Relaxed structures: Ta4W5

In Ta4W5, every Ta atom was replaced by Ti, Nb or Mo. Each began in the structure of Ta4W5, and the atoms and the lattice relaxed within its symmetry.

Ta4W5 (P-3m1), relaxed in LDA (GPAW):
{"group": "P-3m1", "cell": {"a": 4.49, "c": 8.269}, "sites": [["Ta", "2c", 0, 0, 0.3303], ["Ta", "2d", "1/3", "2/3", 0.1108], ["W", "1a", 0, 0, 0], ["W", "2d", "1/3", "2/3", 0.4503], ["W", "2d", "1/3", "2/3", 0.774]]}

Ta4W5 (P-3m1), relaxed in r2SCAN+SOC (our DFT code):
{"group": "P-3m1", "cell": {"a": 4.551, "c": 8.371}, "sites": [["Ta", "2c", 0, 0, 0.3298], ["Ta", "2d", "1/3", "2/3", 0.1109], ["W", "1a", 0, 0, 0], ["W", "2d", "1/3", "2/3", 0.451], ["W", "2d", "1/3", "2/3", 0.7738]]}

Ta4W5 (P-3m1), relaxed in rMS-RPBEl (VASP):
{"group": "P-3m1", "cell": {"a": 4.534, "c": 8.356}, "sites": [["Ta", "2c", 0, 0, 0.3302], ["Ta", "2d", "1/3", "2/3", 0.1109], ["W", "1a", 0, 0, 0], ["W", "2d", "1/3", "2/3", 0.4504], ["W", "2d", "1/3", "2/3", 0.774]]}

Ti4W5 (P-3m1), relaxed in rMS-RPBEl (VASP):
{"group": "P-3m1", "cell": {"a": 4.525, "c": 8.101}, "sites": [["Ti", "2c", 0, 0, 0.3241], ["Ti", "2d", "1/3", "2/3", 0.1114], ["W", "1a", 0, 0, 0], ["W", "2d", "1/3", "2/3", 0.4555], ["W", "2d", "1/3", "2/3", 0.774]]}

Nb4W5 (P-3m1), relaxed in LDA (GPAW):
{"group": "P-3m1", "cell": {"a": 4.489, "c": 8.256}, "sites": [["Nb", "2c", 0, 0, 0.3314], ["Nb", "2d", "1/3", "2/3", 0.1105], ["W", "1a", 0, 0, 0], ["W", "2d", "1/3", "2/3", 0.4493], ["W", "2d", "1/3", "2/3", 0.7737]]}

Nb4W5 (P-3m1), relaxed in r2SCAN+SOC (our DFT code):
{"group": "P-3m1", "cell": {"a": 4.554, "c": 8.379}, "sites": [["Nb", "2c", 0, 0, 0.3313], ["Nb", "2d", "1/3", "2/3", 0.1105], ["W", "1a", 0, 0, 0], ["W", "2d", "1/3", "2/3", 0.4498], ["W", "2d", "1/3", "2/3", 0.7733]]}

Nb4W5 (P-3m1), relaxed in rMS-RPBEl (VASP):
{"group": "P-3m1", "cell": {"a": 4.544, "c": 8.347}, "sites": [["Nb", "2c", 0, 0, 0.3313], ["Nb", "2d", "1/3", "2/3", 0.1106], ["W", "1a", 0, 0, 0], ["W", "2d", "1/3", "2/3", 0.4496], ["W", "2d", "1/3", "2/3", 0.7735]]}

Mo4W5 (P-3m1), relaxed in r2SCAN+SOC (our DFT code):
{"group": "P-3m1", "cell": {"a": 4.474, "c": 8.194}, "sites": [["Mo", "2c", 0, 0, 0.3331], ["Mo", "2d", "1/3", "2/3", 0.1108], ["W", "1a", 0, 0, 0], ["W", "2d", "1/3", "2/3", 0.444], ["W", "2d", "1/3", "2/3", 0.7775]]}

Mo4W5 (P-3m1), relaxed in rMS-RPBEl (VASP):
{"group": "P-3m1", "cell": {"a": 4.469, "c": 8.176}, "sites": [["Mo", "2c", 0, 0, 0.3332], ["Mo", "2d", "1/3", "2/3", 0.1109], ["W", "1a", 0, 0, 0], ["W", "2d", "1/3", "2/3", 0.4441], ["W", "2d", "1/3", "2/3", 0.7776]]}

Mo4W5 (P-3m1), relaxed in HSE06 (our DFT code):
{"group": "P-3m1", "cell": {"a": 4.459, "c": 8.174}, "sites": [["Mo", "2c", 0, 0, 0.3333], ["Mo", "2d", "1/3", "2/3", 0.1108], ["W", "1a", 0, 0, 0], ["W", "2d", "1/3", "2/3", 0.4435], ["W", "2d", "1/3", "2/3", 0.7778]]}

Mo4W5 (P-3m1), held on the lattice of Ta4W5, relaxed in r2SCAN+SOC (our DFT code):
{"group": "P-3m1", "cell": {"a": 4.551, "c": 8.371}, "sites": [["Mo", "2c", 0, 0, 0.3329], ["Mo", "2d", "1/3", "2/3", 0.1108], ["W", "1a", 0, 0, 0], ["W", "2d", "1/3", "2/3", 0.4443], ["W", "2d", "1/3", "2/3", 0.7772]]}

Mo4W5 (P-3m1), held on the lattice of Ta4W5, relaxed in rMS-RPBEl (VASP):
{"group": "P-3m1", "cell": {"a": 4.534, "c": 8.357}, "sites": [["Mo", "2c", 0, 0, 0.333], ["Mo", "2d", "1/3", "2/3", 0.1109], ["W", "1a", 0, 0, 0], ["W", "2d", "1/3", "2/3", 0.4445], ["W", "2d", "1/3", "2/3", 0.7773]]}

Mo4W5 (P-3m1), held on the lattice of Ta4W5, relaxed in HSE06 (our DFT code):
{"group": "P-3m1", "cell": {"a": 4.559, "c": 8.33}, "sites": [["Mo", "2c", 0, 0, 0.3333], ["Mo", "2d", "1/3", "2/3", 0.1109], ["W", "1a", 0, 0, 0], ["W", "2d", "1/3", "2/3", 0.4437], ["W", "2d", "1/3", "2/3", 0.7777]]}
